Relaxed structures from a DFT study of Al-Ca divacancy in Al2Ca (Fd-3m)

They can include metastable forms and reference structures, such as a clean host or a free molecule. Learned potentials proposed many of the starting structures, and made any amorphous part.

A periodic cell (Al63Ca31), relaxed in r2SCAN:
94
Lattice="7.9829 7.9829 7.9829 -7.9829 7.9829 7.9829 -7.9829 -7.9829 7.9829" pbc="T T T"
Al 1.103 3.096 3.094
Ca -0.105 0.141 3.829
Ca -3.883 3.887 3.885
Al -3.011 0.978 4.996
Al -0.974 3.02 5.001
Al 1.026 5.027 5.026
Ca -1.998 -1.983 5.965
Ca -5.981 1.989 5.982
Ca 1.986 1.996 5.978
Ca -1.997 5.985 5.983
Ca 5.961 5.961 5.96
Al -5.02 -3.02 7.002
Al -7.003 -1.027 7.003
Al -1.002 1.004 6.96
Al -2.988 2.988 6.968
Al -4.97 4.978 6.967
Al 3.007 5.015 7.011
Al 1.017 7.005 7.004
Ca -4.003 -0.008 7.992
Ca -7.973 3.978 7.976
Ca 0.007 4 8
Ca -8.088 -4.153 8.123
Al -4.969 -4.967 9.047
Al -3.001 -2.998 8.984
Al -8.985 -1.021 8.985
Al -0.998 -0.994 8.966
Al -6.989 0.991 8.98
Al 0.994 0.999 8.972
Al -4.986 2.989 8.976
Al 2.996 2.998 8.985
Al -2.995 4.992 8.976
Al 4.99 5.002 8.979
Al -0.994 6.99 8.983
Al 1.012 8.988 8.986
Ca -5.997 -2.004 9.978
Ca -9.977 1.993 9.978
Ca -1.994 1.997 9.974
Ca -5.989 5.977 9.969
Ca 2 5.996 9.987
Ca -1.996 9.978 9.977
Al -8.957 -2.981 11.002
Al -10.972 -1.013 10.97
Al -2.993 -0.99 10.97
Al -4.987 1.004 10.98
Al -6.989 2.996 10.975
Al 0.994 2.993 10.978
Al -8.98 5.016 10.969
Al -0.997 4.984 10.981
Al -3 6.985 10.971
Al 4.966 6.978 10.991
Al -4.969 9.048 10.998
Al 2.973 8.959 10.999
Al 1.018 10.976 10.975
Ca -7.975 0.019 11.981
Ca -11.982 3.98 11.987
Ca -3.999 4.006 11.961
Ca -0.014 7.971 11.984
Ca -3.938 12.02 12.019
Al -7.003 5.024 12.945
Al -5.02 7.003 12.945
Al -12.953 -1.015 12.96
Al -4.975 -0.971 12.997
Al -10.978 0.994 12.973
Al -2.992 0.998 12.983
Al -8.98 3 12.966
Al -0.996 2.987 12.998
Al 0.98 4.963 13.006
Al 2.971 6.964 12.992
Al -3.001 8.986 12.967
Al -0.986 10.965 12.97
Al 1.015 12.96 12.959
Ca -5.983 2.005 13.978
Ca -1.998 5.967 13.982
Al -1.018 0.91 14.907
Al -5.012 5.011 14.946
Al -7.004 7.004 14.938
Al 0.964 14.927 14.926
Al -8.976 1.001 14.972
Al -10.983 2.99 14.966
Al -3.017 3.01 14.959
Al -0.998 8.967 14.971
Al -2.993 10.971 14.975
Ca -11.962 -0.001 15.964
Ca -7.997 4.003 15.953
Ca -4.003 7.993 15.957
Ca -3.882 0.108 16.072
Al -5.01 3.018 16.94
Al -3.01 4.998 16.942
Al -1.018 14.909 16.875
Ca -5.981 5.983 17.953
Al -8.969 4.988 18.947
Al -4.986 8.977 18.953
Ca -7.972 7.977 19.943
Ca -5.989 9.97 21.941

A periodic cell (Al63Ca31), relaxed in r2SCAN:
94
Lattice="7.9829 7.9829 7.9829 -7.9829 7.9829 7.9829 -7.9829 -7.9829 7.9829" pbc="T T T"
Al -2.989 -0.992 2.989
Al 1.04 3.007 3.007
Ca -3.988 -3.988 3.994
Ca 0.009 0.008 4.004
Ca -3.988 3.994 3.994
Al -4.99 -0.997 4.992
Al -2.986 1 4.984
Al -0.988 2.993 4.982
Al 0.991 5.001 5.001
Ca 5.837 5.837 5.836
Ca 2.087 2.087 5.894
Ca -1.988 -1.988 5.967
Ca -5.974 1.988 5.997
Ca -2.015 5.994 5.994
Al -4.99 -3 6.994
Al -6.969 -1.01 7.005
Al -0.977 1.014 6.973
Al -2.99 2.993 6.986
Al -4.993 4.994 6.99
Al 2.964 5.008 7.002
Al 0.977 7 6.999
Ca -7.974 -3.979 7.991
Ca -3.988 -0.005 7.987
Ca 0.004 3.995 7.978
Ca -3.979 7.991 7.991
Ca 3.993 7.977 7.977
Al 6.944 6.944 8.907
Al -4.975 -4.975 9.023
Al -2.982 -2.982 8.973
Al -8.96 -1.01 8.997
Al -0.983 -0.983 8.96
Al -6.97 0.978 8.995
Al 1.013 1.013 8.961
Al -4.986 2.987 8.982
Al 3 3 8.97
Al -2.998 4.997 8.982
Al 4.989 4.989 8.952
Al -1.01 7.006 8.996
Al 0.978 8.996 8.995
Ca -9.968 1.988 9.991
Ca -1.985 2.009 9.97
Ca -5.993 5.962 9.971
Ca 1.988 5.998 9.992
Ca 5.962 9.972 9.972
Ca -5.896 -2.088 10.069
Ca -2.088 10.07 10.069
Al -2.975 -0.98 10.947
Al -8.971 -3 10.975
Al -10.973 -0.997 10.975
Al -4.983 0.987 10.983
Al -6.983 2.987 10.979
Al 1 2.997 10.97
Al -8.975 4.994 10.972
Al -0.997 4.993 10.975
Al -3 6.995 10.975
Al -4.975 9.023 10.99
Al 2.988 8.983 10.979
Al 0.988 10.983 10.983
Ca -7.978 -0.005 11.978
Ca -0.006 -0.006 11.975
Ca -3.988 3.995 11.977
Ca -0.005 7.987 11.978
Al -12.976 -0.992 12.977
Al -5.019 -0.98 12.99
Al -10.981 1 12.98
Al -2.993 0.969 12.972
Al -8.98 2.993 12.975
Al -0.992 2.989 12.977
Al -6.983 4.997 12.967
Al 1 4.985 12.98
Al -4.99 6.995 12.965
Al -2.982 8.974 12.984
Al -0.98 10.947 12.99
Al 0.969 12.972 12.972
Ca 1.99 1.989 13.944
Ca -5.995 2.009 13.98
Ca -1.988 5.968 13.977
Al -1.039 0.924 14.927
Al 0.924 14.927 14.927
Al -8.992 1.014 14.988
Al -10.983 2.993 14.977
Al -2.988 2.99 14.973
Al -4.99 4.993 14.969
Al -6.969 7.006 14.956
Al -0.983 8.96 14.982
Al -2.975 10.947 14.985
Ca -7.987 3.995 15.97
Ca -3.987 7.987 15.961
Ca -0.006 11.976 15.959
Al -4.995 2.997 16.965
Al -2.985 4.985 16.966
Ca -5.974 5.998 17.953
Al -8.963 5.008 18.93
Al -4.986 8.983 18.953

A periodic cell (Al63Ca31), relaxed in r2SCAN:
94
Lattice="7.9829 7.9829 7.9829 -7.9829 7.9829 7.9829 -7.9829 -7.9829 7.9829" pbc="T T T"
Al -2.97 -1.013 3.011
Al 1.03 2.996 2.996
Ca -3.982 -3.983 3.987
Ca -0.008 -0.007 3.988
Ca 4.017 4.026 4.026
Al -2.999 0.992 4.971
Al -1.016 2.966 4.954
Al 0.984 4.96 4.959
Ca -5.997 2.005 6.007
Ca -2.015 5.973 5.973
Ca 5.863 6.058 6.058
Al -4.993 -2.995 6.976
Al -1.002 0.996 6.979
Al -2.995 2.987 6.98
Al -4.987 4.994 6.992
Al 2.965 4.972 6.964
Al 0.977 6.954 6.954
Ca -3.995 0 7.982
Ca -7.986 4.009 7.996
Ca 0.007 3.994 7.975
Ca -3.97 7.981 7.98
Al -2.997 -2.997 8.989
Al -1.001 -0.998 8.981
Al -6.984 0.995 8.987
Al 0.999 1.004 8.978
Al -4.985 2.988 8.986
Al 3.002 3.014 8.978
Al -2.99 4.993 8.979
Al -0.977 6.986 8.974
Al 0.982 9.003 9.003
Ca 2.099 6.093 9.873
Ca 5.856 9.873 9.872
Ca -6 -2.014 9.958
Ca -9.966 1.979 9.986
Ca -1.983 2.004 9.962
Ca -5.97 5.963 9.989
Ca -2.012 9.984 9.983
Al -8.998 -3.028 10.949
Al -2.998 -0.988 10.985
Al -4.981 0.995 10.997
Al -6.967 2.973 11.001
Al 1.016 3.018 10.956
Al -8.955 4.972 10.997
Al -0.97 5.006 10.955
Al -2.989 6.982 10.966
Al -4.96 9.026 10.999
Al 2.962 9.003 10.996
Al 0.983 11.003 11.003
Ca -7.975 -0.008 11.976
Ca -0.003 0.013 11.991
Ca -3.982 3.988 11.982
Ca 0.008 7.988 11.966
Ca 3.99 11.967 11.966
Al -12.97 -0.991 12.976
Al -5.018 -1.019 12.955
Al -10.973 0.997 12.975
Al -2.965 1.016 12.959
Al -8.953 2.973 12.988
Al -0.972 3.015 12.954
Al -6.968 4.97 12.983
Al 1.015 5.001 12.952
Al -4.992 6.976 12.97
Al 2.994 6.993 12.958
Al -2.997 8.99 12.969
Al -1.009 10.995 12.991
Al 0.973 12.995 12.995
Ca -9.971 5.977 13.978
Ca -1.988 5.996 13.959
Ca -6 9.958 13.952
Ca -5.884 1.89 14.076
Al -1.023 0.974 14.938
Al -8.96 0.992 14.969
Al -10.972 2.984 14.965
Al -2.97 3.012 14.953
Al -4.989 4.975 14.975
Al -6.984 6.979 14.97
Al 0.999 6.987 14.962
Al -1.001 8.981 14.967
Al -2.998 10.985 14.977
Al 0.938 14.959 14.959
Ca -7.975 3.983 15.971
Ca -0.008 3.989 15.959
Ca -3.995 7.982 15.966
Al -1.022 14.939 16.939
Al -12.943 3.017 17.009
Al -5.021 3.014 16.985
Al -2.999 4.971 16.958
Al -1.001 6.98 16.961
Al -2.965 12.959 16.981
Ca -5.997 6.008 17.97
Al -8.992 5.009 18.978
Al -2.995 6.98 18.953
Al -4.985 8.986 18.953
Ca -5.97 9.989 21.928
